Relaxed structures from a DFT study of a Si vacancy near the interface of HfO2 on Si(001)

They can include metastable forms and reference structures, such as a clean host or a free molecule. Learned potentials proposed many of the starting structures, and made any amorphous part.

A periodic cell (H4Hf39O90Si103, charge -2), relaxed in HSE06:
236
Lattice="10.8885 0 0 0 10.8885 0 -0.3885 -0.5417 31.6355" pbc="T T T"
O 1.273 9.321 0.185
O 1.125 4.12 0.316
Si 7.588 8.394 0.42
Si 0.126 10.475 0.401
Si 5.325 10.722 0.447
Si 2.36 3.076 0.575
Si 5.779 4.978 0.739
Si 10.819 5.185 0.658
Si 2.339 8.211 0.74
Si 7.378 3.177 0.794
Si 1.18 1.31 1.704
Si 9.276 9.492 1.718
Si 6.468 1.335 1.897
Si 9.243 4.04 1.948
Si 6.629 6.802 1.923
Si 3.873 9.516 1.904
Si 3.915 4.117 1.963
Si 1.07 6.739 2.005
Si 2.483 0.013 3.212
Si 7.948 -0.025 3.155
Si 10.656 2.601 3.17
Si 10.555 8.15 3.235
Si 5.142 2.659 3.325
Si 2.507 5.438 3.319
Si 7.977 5.47 3.326
Si 5.209 8.124 3.262
Si 9.28 1.309 4.581
Si 1.099 4.011 4.577
Si 6.552 4.064 4.614
Si 1.083 9.52 4.558
Si 6.588 9.511 4.573
Si 3.793 1.316 4.673
Si 3.83 6.809 4.665
Si 9.299 6.806 4.694
Si 5.201 -0.052 5.971
Si 10.62 -0.04 5.963
Si 2.435 2.692 5.997
Si 7.918 2.684 5.955
Si 5.18 5.409 5.994
Si 10.651 5.39 5.985
Si 2.431 8.164 5.972
Si 7.896 8.156 5.995
Si 1.071 1.335 7.337
Si 6.547 1.326 7.34
Si 9.242 4.054 7.346
Si 6.529 6.786 7.344
Si 3.813 9.498 7.34
Si 3.808 4.047 7.362
Si 1.114 6.758 7.353
Si 9.269 9.494 7.352
Si 2.444 -0.019 8.681
Si 7.901 -0.038 8.71
Si 5.166 2.67 8.72
Si 10.622 2.71 8.7
Si 2.465 5.406 8.744
Si 7.85 5.41 8.713
Si 5.144 8.108 8.711
Si 10.612 8.107 8.704
Si 9.263 1.351 10.044
Si 1.118 9.477 10.027
Si 3.777 1.323 10.091
Si 1.08 4.054 10.107
Si 6.457 4.074 10.113
Si 9.255 6.722 10.066
Si 3.812 6.761 10.132
Si 6.507 9.477 10.054
Si 5.13 -0.068 11.428
Si 10.658 -0.026 11.352
Si 7.927 2.756 11.379
Si 2.403 8.103 11.439
Si 7.835 8.057 11.385
Si 2.413 2.67 11.493
Si 10.654 5.449 11.478
Si 5.035 5.342 11.596
Si 6.492 1.419 12.639
Si 9.239 9.49 12.585
Si 1.046 1.309 12.834
Si 9.353 3.987 12.813
Si 6.531 6.675 12.841
Si 3.799 9.414 12.827
Si 1.246 6.655 12.881
Si 3.589 3.983 13.087
Si 7.895 0.026 13.815
Si 10.653 8.15 13.87
Si 2.499 -0.021 14.173
Si 5.208 2.662 14.175
Si 7.98 5.33 14.179
Si 5.116 7.965 14.205
Si -0.054 2.826 14.272
Si 2.35 4.743 15.116
Si 6.67 9.472 15.128
Si 9.25 1.324 15.196
Si 9.536 6.703 15.326
Si 1.097 9.402 15.359
Si 3.978 1.22 15.592
Si 6.595 3.994 15.6
Si 3.891 6.579 15.78
Si 8.201 8.285 16.384
Si 10.332 -0.277 16.462
Si 0.564 5.841 16.461
Si 5.61 -0.09 16.715
Si 7.709 2.238 16.708
Si 2.026 7.699 16.67
Si 3.115 3.074 16.812
Si 5.255 5.182 17.197
O 9.207 9.486 17.152
O 6.671 1.055 17.284
O 7.094 7.635 17.347
O 4.265 3.909 17.802
O 10.639 0.424 17.943
H 8.401 2.786 17.904
O 0.151 5.198 17.916
O 5.103 9.848 17.987
O 2.297 2.451 18.112
H 2.076 8.188 18.071
O 5.926 5.74 18.597
Hf 6.078 8.001 19.007
Hf 9.297 10.252 19.227
Hf 1.087 1.418 19.311
O 7.794 9.001 19.413
O 1.773 10.34 19.485
O 4.001 7.897 19.568
O -0.225 2.84 19.724
Hf 10.251 4.87 19.741
Hf 3.771 10.009 19.666
O 8.148 0.903 19.846
O 8.762 6.204 19.801
O 4.393 1.099 19.874
O 6.06 3.028 20.081
Hf 4.024 3.224 20.087
O 10.213 8.784 20.224
O 2.571 4.617 20.426
Hf 6.943 4.998 20.426
O 8.621 3.82 20.506
O 5.553 9.773 20.635
O 10.566 0.406 20.707
Hf 6.317 0.963 20.734
O 6.651 7.141 20.744
O 2.162 2.025 20.955
O 4.901 5.091 21.026
Hf 3.413 6.635 21.102
Hf 8.512 7.878 21.137
Hf 9.306 2.062 21.263
O 0.383 5.274 21.419
Hf 0.916 9.61 21.41
O 1.577 7.664 21.538
O 2.994 10.122 21.596
O 7.703 9.89 21.887
O 7.438 1.965 22.143
O 4.079 2.927 22.179
Hf 1.723 3.812 22.181
O 4.497 7.686 22.302
O 9.189 6.345 22.406
O -0.16 2.819 22.507
O 6.974 4.934 22.48
O 5.333 0.549 22.613
Hf 3.292 0.923 22.663
Hf 5.788 9.121 22.711
O 10.207 8.714 22.757
O 3.084 5.446 22.892
Hf 0.211 6.75 22.926
Hf 5.075 4.529 23.167
O 1.079 -0.285 23.252
O 7.479 7.969 23.256
O 9.272 0.771 23.439
O 2.088 2.257 23.598
Hf 8.686 9.754 23.694
Hf 0.266 1.482 24.038
Hf 6.873 1.5 24.039
O 0.902 5.047 24.001
Hf 7.887 6.019 23.994
O 6.034 3.235 24.345
O 1.677 7.726 24.307
O 3.367 -0.234 24.426
O 6.721 10.372 24.392
O 5.78 5.987 24.492
O 5.033 8.592 24.73
O 9.986 6.654 24.81
Hf 2.656 5.989 24.897
O 3.711 4.239 25.052
O 8.589 4.416 25.209
Hf 1.716 9.595 25.195
O 0.298 2.859 25.505
O 5.182 1.349 25.582
Hf 10.559 4.801 25.728
O 8.886 9.6 25.694
O 0.805 0.42 25.761
O 8.015 1.504 25.777
O 7.702 7.027 25.844
Hf 4.844 10.284 25.839
Hf 5.725 7.253 26.069
Hf 4.412 2.994 26.371
O 3.699 6.827 26.45
O 1.46 5.647 26.506
Hf 9.471 7.768 26.537
O 0.393 8.733 26.681
O 3.111 9.508 26.729
Hf 7.844 3.275 26.844
O 5.974 4.146 26.903
O 6.268 9.189 27.032
Hf 8.058 -0.149 27.302
Hf 0.53 1.821 27.323
O 2.56 2.683 27.332
O 9.828 3.38 27.334
O 9.958 5.985 27.487
O 9.879 0.483 27.835
O 4.559 0.309 27.923
O 7.171 1.687 28.049
Hf 2.381 6.643 28.074
O 6.142 6.71 28.103
O 8.967 8.888 28.195
O 1.483 0.211 28.532
O 3.72 5.262 28.642
O 7.867 4.319 28.724
Hf -0.024 9.715 28.674
Hf 3.166 9.925 28.739
O 4.773 2.925 28.801
Hf 5.888 4.862 28.887
O 1.686 8.444 28.945
Hf 10.144 4.618 28.998
O 0.579 2.968 29.061
O 6.98 -0.478 29.179
Hf 2.55 3.601 29.156
O 1.257 5.348 29.16
O 4.405 8.439 29.225
Hf 6.377 8.46 29.16
Hf 5.69 1.14 29.275
O 7.451 7.372 30.529
O 10.239 10.237 30.502
O 4.456 -0.021 30.646
O 2.746 2.46 30.783
O 5.368 4.843 30.805
H 7.2 2.284 30.949
O 9.791 5.104 30.888
H 2.606 6.984 31.226
O 6.053 9.031 31.626

A periodic cell (H4Hf39O90Si103, charge -2), relaxed in HSE06:
236
Lattice="10.8885 0 0 0 10.8885 0 -0.3885 -0.5417 31.6355" pbc="T T T"
O 6.483 9.613 0.047
O 1.303 9.347 0.183
O 1.139 4.142 0.328
Si 7.608 8.416 0.433
Si 0.139 10.484 0.398
Si 5.372 10.764 0.485
Si 2.366 3.087 0.588
Si 5.797 4.989 0.737
Si 10.827 5.203 0.66
Si 2.367 8.237 0.742
Si 7.401 3.194 0.806
Si 1.186 1.324 1.708
Si 9.301 9.503 1.729
Si 6.502 1.366 1.937
Si 6.643 6.817 1.922
Si 3.897 9.544 1.909
Si 3.934 4.13 1.963
Si 9.259 4.061 1.961
Si 1.091 6.761 2
Si 2.498 0.032 3.215
Si 7.98 -0.007 3.17
Si 10.67 2.619 3.177
Si 10.581 8.166 3.241
Si 5.16 2.686 3.342
Si 2.527 5.456 3.315
Si 7.99 5.492 3.332
Si 5.227 8.145 3.263
Si 9.303 1.328 4.596
Si 1.12 4.029 4.576
Si 6.568 4.09 4.625
Si 1.103 9.54 4.564
Si 6.608 9.529 4.576
Si 3.806 1.338 4.677
Si 3.849 6.829 4.665
Si 9.317 6.826 4.696
Si 5.219 -0.03 5.968
Si 10.641 -0.022 5.972
Si 2.448 2.71 6.003
Si 7.933 2.705 5.959
Si 5.198 5.436 6.002
Si 10.672 5.409 5.981
Si 2.451 8.183 5.972
Si 7.918 8.179 5.998
Si 6.56 1.349 7.341
Si 1.086 1.35 7.348
Si 9.266 4.073 7.34
Si 6.554 6.814 7.348
Si 3.832 9.52 7.336
Si 3.821 4.072 7.36
Si 1.128 6.782 7.351
Si 9.284 9.518 7.36
Si 2.465 -0.005 8.687
Si 7.915 -0.013 8.715
Si 5.176 2.695 8.714
Si 10.627 2.723 8.702
Si 2.475 5.429 8.74
Si 7.883 5.433 8.705
Si 5.169 8.142 8.706
Si 10.63 8.13 8.708
Si 1.128 9.501 10.04
Si 3.789 1.347 10.088
Si 9.271 1.37 10.058
Si 1.096 4.063 10.096
Si 6.487 4.098 10.086
Si 3.843 6.781 10.111
Si 9.273 6.753 10.073
Si 6.521 9.509 10.061
Si 5.145 -0.026 11.43
Si 10.679 0.012 11.372
Si 7.915 2.775 11.381
Si 7.848 8.086 11.39
Si 2.474 8.152 11.427
Si 2.42 2.686 11.488
Si 10.636 5.42 11.469
Si 5.085 5.373 11.553
Si 9.239 9.53 12.585
Si 6.462 1.477 12.666
Si 9.323 3.996 12.828
Si 6.53 6.72 12.844
Si 1.18 6.761 12.807
Si 3.811 9.486 12.841
Si 1.04 1.363 12.868
Si 3.617 4.057 13.003
Si 7.891 0.078 13.813
Si 10.615 8.198 13.92
Si 2.502 0.031 14.2
Si 5.142 2.713 14.203
Si 7.964 5.366 14.182
Si 5.144 8.055 14.202
Si -0.084 2.882 14.305
Si 2.23 5.38 14.556
Si 6.668 9.553 15.137
Si 9.241 1.353 15.203
Si 9.515 6.718 15.362
Si 1.109 9.426 15.376
Si 6.577 4.025 15.594
Si 3.887 1.322 15.66
Si 3.896 6.689 15.745
Si 0.581 5.824 16.417
Si 8.185 8.337 16.379
Si 10.338 -0.247 16.469
Si 5.552 -0.026 16.716
Si 7.687 2.265 16.711
Si 2.015 7.708 16.704
Si 2.929 3.249 16.947
Si 5.239 5.202 17.182
O 9.209 9.516 17.152
O 6.633 1.103 17.289
O 7.056 7.704 17.323
O 4.278 3.974 17.843
H 8.379 2.823 17.901
O 0.177 5.138 17.852
O 10.661 0.439 17.95
O 5.065 9.893 17.986
H 2.049 8.207 18.1
O 2.494 2.423 18.375
O 5.933 5.797 18.556
Hf 6.076 8.018 19.017
Hf 9.309 10.248 19.229
Hf 1.1 1.384 19.363
O 7.81 8.996 19.415
O 1.761 10.303 19.506
O 3.994 7.882 19.56
O -0.209 2.827 19.718
Hf 10.268 4.856 19.706
Hf 3.76 9.985 19.685
O 8.155 0.897 19.83
O 8.794 6.203 19.776
O 4.379 1.063 19.967
Hf 3.997 3.187 20.028
O 6.048 3.007 20.054
O 10.226 8.769 20.211
O 2.552 4.575 20.44
Hf 6.931 4.988 20.394
O 8.625 3.818 20.461
O 5.56 9.736 20.623
O 10.556 0.388 20.728
Hf 6.324 0.95 20.732
O 6.668 7.123 20.726
O 2.12 1.959 21.031
O 4.895 5.081 20.988
Hf 3.414 6.602 21.093
Hf 8.532 7.855 21.123
Hf 9.306 2.069 21.242
O 0.369 5.242 21.407
Hf 0.911 9.573 21.424
O 1.569 7.631 21.537
O 2.986 10.094 21.621
O 7.697 9.884 21.891
O 7.449 1.965 22.119
O 4.061 2.92 22.166
Hf 1.721 3.778 22.193
O 4.503 7.658 22.281
O 6.967 4.93 22.443
O 9.178 6.311 22.397
O -0.174 2.792 22.518
O 5.355 0.536 22.612
Hf 3.312 0.927 22.642
O 10.18 8.669 22.731
Hf 5.787 9.096 22.703
O 3.087 5.423 22.889
Hf 0.201 6.71 22.917
Hf 5.08 4.498 23.142
O 1.023 -0.354 23.286
O 7.472 7.949 23.251
O 9.236 0.757 23.473
O 2.086 2.214 23.619
Hf 8.682 9.726 23.689
Hf 0.256 1.447 24.042
Hf 6.899 1.48 24.018
O 0.897 5.011 23.992
Hf 7.872 5.995 23.98
O 6.081 3.221 24.291
O 1.669 7.689 24.304
O 3.358 -0.254 24.413
O 6.71 10.352 24.403
O 5.766 5.964 24.479
O 5.022 8.569 24.713
O 9.974 6.626 24.801
Hf 2.655 5.95 24.886
O 3.713 4.197 25.054
O 8.575 4.394 25.197
Hf 1.707 9.569 25.174
O 0.274 2.827 25.504
O 5.172 1.355 25.563
Hf 10.54 4.77 25.719
O 8.882 9.577 25.689
O 0.808 0.396 25.773
O 8.003 1.481 25.787
O 7.686 7.001 25.837
Hf 4.852 10.278 25.803
Hf 5.708 7.234 26.055
Hf 4.375 2.959 26.399
O 3.683 6.796 26.445
O 1.446 5.6 26.489
Hf 9.458 7.745 26.528
O 0.385 8.702 26.677
O 3.12 9.471 26.705
Hf 7.818 3.26 26.833
O 5.946 4.124 26.892
O 6.258 9.176 27.015
Hf 8.044 -0.154 27.289
Hf 0.507 1.797 27.325
O 2.524 2.661 27.345
O 9.804 3.357 27.329
O 9.948 5.961 27.478
O 9.868 0.451 27.836
O 4.541 0.312 27.904
Hf 2.333 6.603 28.05
O 7.169 1.687 28.053
O 6.109 6.703 28.099
O 8.951 8.856 28.192
O 1.47 0.182 28.532
O 3.685 5.248 28.65
O 7.845 4.321 28.713
Hf -0.038 9.686 28.669
Hf 3.153 9.894 28.68
O 4.746 2.917 28.792
Hf 5.859 4.851 28.873
O 1.688 8.409 28.924
Hf 10.106 4.595 28.994
O 0.544 2.943 29.071
Hf 6.4 8.457 29.143
O 6.978 -0.48 29.157
Hf 2.513 3.585 29.165
O 1.222 5.324 29.156
Hf 5.673 1.13 29.266
O 4.444 8.506 29.283
O 7.458 7.395 30.541
O 10.234 10.218 30.499
O 4.532 0.059 30.706
O 2.735 2.456 30.79
O 5.376 4.84 30.8
O 9.783 5.097 30.89
H 7.228 2.286 30.969
H 2.634 7.005 31.232

A periodic cell (H4Hf39O90Si103), relaxed in HSE06:
236
Lattice="10.8885 0 0 0 10.8885 0 -0.3885 -0.5417 31.6355" pbc="T T T"
O 1.244 9.249 0.19
O 1.138 4.061 0.312
Si 7.588 8.318 0.426
Si 0.129 10.43 0.433
Si 5.309 10.644 0.445
Si 2.371 3.015 0.582
Si 10.837 5.125 0.684
Si 2.323 8.146 0.738
Si 7.371 3.116 0.798
Si 5.77 4.918 0.764
Si 1.196 1.248 1.72
Si 9.271 9.426 1.716
Si 6.466 1.259 1.881
Si 9.249 3.965 1.943
Si 6.634 6.733 1.936
Si 3.865 9.437 1.903
Si 3.915 4.047 1.979
Si 1.083 6.67 2.027
Si 7.941 10.786 3.149
Si 10.656 2.525 3.169
Si 10.55 8.077 3.232
Si 2.489 10.827 3.216
Si 5.142 2.576 3.32
Si 2.513 5.359 3.335
Si 7.982 5.391 3.325
Si 5.205 8.049 3.262
Si 9.281 1.226 4.572
Si 1.101 3.925 4.577
Si 6.555 3.978 4.603
Si 1.084 9.44 4.551
Si 6.589 9.43 4.567
Si 3.8 1.233 4.671
Si 3.84 6.727 4.67
Si 9.304 6.725 4.689
Si 7.917 2.596 5.94
Si 2.431 2.595 5.993
Si 5.186 5.317 5.989
Si 10.656 5.305 5.972
Si 2.43 8.08 5.959
Si 7.898 8.07 5.986
Si 5.205 10.752 5.959
Si 10.616 10.76 5.954
Si 1.069 1.23 7.335
Si 6.55 1.236 7.322
Si 3.804 3.954 7.345
Si 9.252 3.961 7.319
Si 1.114 6.673 7.336
Si 6.541 6.692 7.334
Si 3.818 9.409 7.318
Si 9.27 9.404 7.344
Si 2.447 -0.135 8.673
Si 7.897 -0.131 8.693
Si 5.159 2.571 8.691
Si 10.609 2.608 8.678
Si 2.455 5.314 8.719
Si 7.874 5.31 8.689
Si 5.148 8.02 8.681
Si 10.615 8.012 8.692
Si 9.256 1.25 10.028
Si 1.12 9.362 10.034
Si 6.509 9.375 10.031
Si 3.776 1.217 10.063
Si 1.073 3.948 10.071
Si 6.475 3.967 10.055
Si 9.262 6.632 10.056
Si 3.824 6.66 10.086
Si 10.667 -0.112 11.329
Si 5.123 -0.181 11.397
Si 2.404 2.567 11.441
Si 7.896 2.643 11.353
Si 2.457 7.998 11.439
Si 7.836 7.958 11.368
Si 5.082 5.258 11.503
Si 10.606 5.287 11.461
Si 9.239 9.403 12.544
Si 6.456 1.306 12.613
Si 1.007 1.258 12.808
Si 9.288 3.864 12.812
Si 1.123 6.63 12.832
Si 6.519 6.586 12.816
Si 3.814 9.325 12.836
Si 3.601 3.96 12.926
Si 7.901 -0.066 13.786
Si 10.575 8.097 13.941
Si 2.438 -0.12 14.11
Si 5.143 2.617 14.078
Si 7.93 5.241 14.178
Si 5.152 7.887 14.215
Si -0.088 2.776 14.26
Si 2.228 5.265 14.512
Si 6.72 9.367 15.112
Si 9.245 1.237 15.152
Si 3.946 1.133 15.441
Si 9.457 6.62 15.376
Si 1.093 9.336 15.376
Si 6.536 3.834 15.539
Si 3.9 6.508 15.766
Si 0.548 5.815 16.428
Si 8.19 8.234 16.495
Si 10.332 10.572 16.463
Si 5.582 -0.146 16.566
Si 7.69 2.127 16.656
Si 2.052 7.638 16.668
O 6.627 0.96 17.222
Si 5.154 4.828 17.188
O 9.243 9.429 17.209
Si 3.216 2.233 17.358
O 7.089 7.66 17.538
O 1.662 2.55 17.604
O 4.093 3.602 17.831
O 4.949 9.814 17.793
O 10.638 0.455 17.909
H 8.345 2.707 17.854
O 0.159 5.249 17.916
H 2.069 8.108 18.078
O 5.96 5.231 18.549
O 3.387 1.181 18.685
Hf 6.051 8.366 19.056
Hf 1.161 1.469 19.233
Hf 9.438 10.303 19.254
Hf 3.555 10.039 19.426
O 3.975 7.983 19.549
O 7.798 9.228 19.513
O 1.554 10.207 19.451
Hf 10.293 4.952 19.736
O -0.117 2.949 19.773
O 8.32 0.969 19.862
O 8.802 6.33 19.876
O 5.712 2.359 20.061
Hf 4.024 3.364 20.248
O 5.418 10.058 20.31
O 8.583 3.888 20.355
Hf 7.022 5.215 20.364
O 10.18 8.837 20.377
O 2.603 4.844 20.484
O 6.621 7.243 20.637
O -0.228 0.522 20.735
Hf 6.561 0.78 20.845
O 2.29 2.244 20.841
O 5.004 5.067 21.026
Hf 3.41 6.739 21.131
Hf 9.39 2.196 21.218
Hf 8.47 7.979 21.21
O 3.005 10.397 21.406
O 0.37 5.359 21.456
Hf 0.936 9.708 21.455
O 1.64 7.764 21.585
O 7.575 9.977 21.987
O 7.568 2.001 22.189
Hf 1.728 3.929 22.24
O 4.101 2.998 22.285
O 4.533 7.847 22.284
O 7.04 5.056 22.452
O 9.218 6.49 22.454
O 5.364 0.545 22.638
O -0.148 2.902 22.55
Hf 3.314 0.949 22.78
O 3.174 5.552 22.926
O 10.266 8.841 22.891
Hf 0.245 6.844 22.985
Hf 5.737 9.202 22.977
O 1.237 -0.163 23.249
Hf 5.161 4.59 23.206
O 7.472 8.036 23.29
O 9.33 0.758 23.538
O 2.093 2.341 23.583
Hf 8.698 9.791 23.803
O 0.964 5.112 24.015
Hf 7.941 6.06 24.042
Hf 0.293 1.535 24.073
Hf 6.937 1.564 24.085
O 6.167 3.311 24.331
O 1.737 7.779 24.342
O 3.484 -0.261 24.431
O 5.846 6.044 24.529
O 6.718 10.447 24.549
O 10.043 6.697 24.849
O 5.074 8.618 24.839
Hf 2.72 6.036 24.952
O 3.783 4.288 25.095
O 8.645 4.472 25.252
Hf 1.766 9.622 25.271
O 0.357 2.908 25.534
O 5.157 1.446 25.617
O 0.863 0.469 25.774
O 8.05 1.558 25.819
Hf -0.268 4.845 25.777
O 8.912 9.636 25.764
O 7.762 7.086 25.874
Hf 4.903 10.36 25.959
Hf 5.791 7.265 26.166
Hf 4.424 3.061 26.477
O 1.517 5.704 26.55
O 3.754 6.875 26.495
Hf 9.532 7.797 26.602
O 0.438 8.783 26.695
O 3.144 9.577 26.773
Hf 7.894 3.312 26.887
O 6.032 4.191 26.943
O 6.295 9.197 27.11
Hf 8.105 -0.132 27.386
Hf 0.57 1.858 27.364
O 2.582 2.723 27.391
O 9.884 3.424 27.359
O 10.005 6.019 27.527
O 9.922 0.526 27.873
O 4.616 0.317 27.979
O 7.21 1.696 28.097
Hf 2.477 6.69 28.15
O 6.2 6.722 28.159
O 9.031 8.928 28.242
O 1.525 0.251 28.564
O 3.783 5.253 28.645
Hf 0.021 9.757 28.734
O 4.826 2.93 28.821
O 7.921 4.325 28.772
Hf 3.195 9.963 28.825
Hf 5.949 4.871 28.946
Hf 10.198 4.648 29.044
O 1.703 8.492 28.985
O 0.613 2.999 29.103
O 7.007 -0.477 29.247
Hf 2.581 3.628 29.22
O 1.319 5.383 29.205
O 4.352 8.357 29.177
Hf 6.344 8.467 29.242
Hf 5.75 1.161 29.341
O 7.447 7.307 30.528
O 10.264 10.262 30.542
O 4.433 -0.111 30.626
O 2.779 2.416 30.796
O 5.351 4.809 30.835
H 7.185 2.24 30.94
O 9.819 5.098 30.926
H 2.588 6.928 31.217
O 6.029 8.946 31.584

A periodic cell (H4Hf39O90Si103), relaxed in HSE06:
236
Lattice="10.8885 0 0 0 10.8885 0 -0.3885 -0.5417 31.6355" pbc="T T T"
O 1.283 9.287 0.198
O 1.153 4.089 0.31
Si 7.605 8.361 0.402
Si 0.147 10.45 0.416
Si 5.335 10.69 0.439
Si 2.391 3.046 0.554
Si 5.803 4.944 0.742
Si 10.85 5.152 0.666
Si 2.357 8.177 0.733
Si 7.406 3.144 0.784
Si 1.219 1.278 1.699
Si 9.296 9.451 1.709
Si 6.498 1.296 1.881
Si 9.274 3.996 1.942
Si 6.662 6.766 1.915
Si 3.898 9.472 1.898
Si 3.945 4.073 1.955
Si 1.108 6.696 2.011
Si 7.975 10.821 3.143
Si 2.516 -0.027 3.203
Si 10.691 2.558 3.161
Si 10.583 8.108 3.224
Si 5.174 2.614 3.313
Si 2.547 5.387 3.318
Si 8.011 5.43 3.314
Si 5.241 8.083 3.252
Si 1.118 9.473 4.543
Si 9.319 1.259 4.567
Si 1.142 3.954 4.571
Si 6.589 4.017 4.597
Si 6.624 9.464 4.561
Si 3.832 1.267 4.66
Si 3.876 6.759 4.656
Si 9.338 6.757 4.682
Si 7.958 2.636 5.932
Si 5.241 -0.099 5.952
Si 10.657 -0.094 5.951
Si 2.473 2.626 5.994
Si 10.698 5.34 5.962
Si 5.227 5.36 5.985
Si 2.471 8.114 5.952
Si 7.937 8.107 5.98
Si 1.117 1.251 7.339
Si 6.589 1.277 7.314
Si 3.846 3.997 7.339
Si 9.303 3.994 7.313
Si 1.154 6.709 7.332
Si 6.587 6.732 7.335
Si 3.86 9.441 7.314
Si 9.309 9.441 7.342
Si 2.491 -0.118 8.688
Si 7.938 -0.088 8.688
Si 5.207 2.622 8.685
Si 10.663 2.64 8.675
Si 2.499 5.354 8.718
Si 7.938 5.355 8.684
Si 5.196 8.065 8.684
Si 10.659 8.051 8.692
Si 3.823 1.264 10.048
Si 9.308 1.284 10.021
Si 6.54 4.017 10.042
Si 6.553 9.428 10.036
Si 1.127 3.981 10.073
Si 3.868 6.705 10.085
Si 9.318 6.678 10.07
Si 1.155 9.376 10.062
Si 10.708 -0.074 11.344
Si 7.957 2.688 11.339
Si 5.167 -0.112 11.394
Si 2.462 2.602 11.448
Si 7.891 8.016 11.374
Si 5.16 5.32 11.482
Si 10.667 5.312 11.476
Si 2.493 7.994 11.483
Si 6.542 1.35 12.605
Si 9.306 9.427 12.577
Si 1.054 1.302 12.82
Si 9.33 3.907 12.817
Si 6.561 6.666 12.818
Si 3.827 9.412 12.811
Si 3.753 3.962 12.887
Si 1.2 6.562 12.915
Si 7.957 -0.01 13.805
Si 10.674 8.106 13.953
Si 2.482 -0.046 14.148
Si 5.27 2.656 14.108
Si 7.954 5.287 14.162
Si 5.17 8.018 14.165
Si -0.056 2.81 14.276
Si 2.452 5.09 14.629
Si 6.632 9.555 15.123
Si 9.247 1.32 15.197
Si 9.413 6.721 15.338
Si 1.095 9.41 15.414
Si 3.927 1.306 15.479
Si 6.571 3.995 15.606
Si 3.931 6.667 15.699
Si 8.105 8.342 16.434
Si 10.293 -0.272 16.499
Si 0.38 5.988 16.604
Si 5.542 0.003 16.724
Si 7.706 2.259 16.71
Si 2.946 3.148 16.714
Si 2.058 7.686 16.675
Si 5.183 5.206 17.158
O 9.168 9.485 17.169
O 6.639 1.101 17.281
O 6.995 7.654 17.352
O 4.055 4.009 17.642
O 2.027 2.498 17.872
H 8.41 2.8 17.899
O 5.015 9.917 17.941
O 10.574 0.434 17.965
O 0.087 5.271 17.999
H 2.11 8.073 18.103
O 5.795 5.747 18.576
Hf 6.018 8.043 19.053
Hf 1.033 1.483 19.308
Hf 9.253 10.287 19.271
O 7.758 9.018 19.401
O 1.741 10.405 19.459
O 3.957 7.957 19.572
O 10.584 2.869 19.733
Hf 3.731 10.083 19.67
O 4.37 1.164 19.843
O 8.681 6.205 19.8
O 8.108 0.943 19.872
Hf 10.175 4.889 19.852
O 6.044 3.078 20.071
Hf 4.019 3.286 20.225
O 10.169 8.812 20.259
O 2.559 4.687 20.45
Hf 6.908 5.018 20.466
O 8.583 3.847 20.627
O 5.537 9.814 20.603
O 10.545 0.445 20.707
O 6.601 7.165 20.749
Hf 6.277 0.993 20.751
O 2.148 2.122 20.905
O 4.883 5.127 21.08
Hf 3.38 6.695 21.133
Hf 8.458 7.92 21.165
Hf 9.266 2.061 21.338
Hf 0.889 9.659 21.424
O 0.363 5.326 21.457
O 1.559 7.713 21.549
O 2.968 10.16 21.58
O 7.698 9.909 21.87
O 7.375 1.98 22.182
O 4.078 2.945 22.227
Hf 1.692 3.878 22.221
O 4.473 7.749 22.317
O 9.177 6.405 22.406
O -0.176 2.876 22.515
O 6.957 4.966 22.515
O 5.278 0.538 22.617
Hf 3.234 0.912 22.729
Hf 5.769 9.172 22.741
O 10.228 8.788 22.803
O 3.067 5.503 22.914
Hf 0.198 6.817 22.961
O 1.121 -0.18 23.219
Hf 5.053 4.594 23.226
O 7.473 8.013 23.255
O 9.294 0.809 23.378
O 2.068 2.321 23.6
Hf 8.674 9.807 23.71
O 0.892 5.1 24.02
Hf 7.888 6.061 24.018
Hf 0.253 1.54 24.056
Hf 6.818 1.541 24.091
O 1.664 7.783 24.322
O 5.968 3.276 24.411
O 6.73 10.411 24.381
O 3.349 -0.199 24.466
O 5.784 6.041 24.511
O 9.975 6.7 24.822
O 5.033 8.643 24.751
Hf 2.641 6.05 24.934
O 3.698 4.308 25.071
O 8.588 4.459 25.225
Hf 1.695 9.627 25.25
O 0.308 2.91 25.521
O 5.177 1.361 25.611
O 8.888 9.646 25.701
O 0.771 0.455 25.757
O 8.022 1.552 25.761
Hf 10.56 4.847 25.754
O 7.701 7.078 25.849
Hf 4.815 10.307 25.898
Hf 5.727 7.298 26.099
Hf 4.438 3.05 26.37
O 1.456 5.712 26.534
O 3.701 6.881 26.469
Hf 9.464 7.806 26.562
O 0.386 8.773 26.704
O 3.084 9.547 26.764
Hf 7.859 3.312 26.869
O 5.996 4.197 26.915
O 6.261 9.221 27.05
Hf 8.063 -0.119 27.324
Hf 0.539 1.861 27.34
O 2.575 2.722 27.329
O 9.842 3.424 27.349
O 9.95 6.027 27.505
O 9.876 0.531 27.853
O 4.553 0.32 27.956
O 7.161 1.706 28.039
Hf 2.412 6.695 28.119
O 6.157 6.745 28.114
O 8.961 8.937 28.205
O 1.481 0.25 28.538
O 7.878 4.338 28.745
O 3.742 5.292 28.652
Hf -0.024 9.757 28.691
O 4.789 2.952 28.784
Hf 3.159 9.961 28.806
Hf 5.907 4.895 28.903
Hf 10.169 4.656 29.018
O 1.675 8.489 28.978
O 0.599 3.006 29.068
O 6.975 -0.451 29.197
Hf 2.575 3.629 29.156
O 1.277 5.386 29.176
O 4.372 8.42 29.199
Hf 6.357 8.484 29.188
Hf 5.695 1.169 29.288
O 7.456 7.349 30.507
O 10.255 10.241 30.525
O 4.441 -0.053 30.642
O 2.777 2.447 30.761
O 5.371 4.826 30.815
H 7.226 2.256 30.936
O 9.813 5.103 30.913
H 2.619 6.958 31.213
O 6.058 8.998 31.593
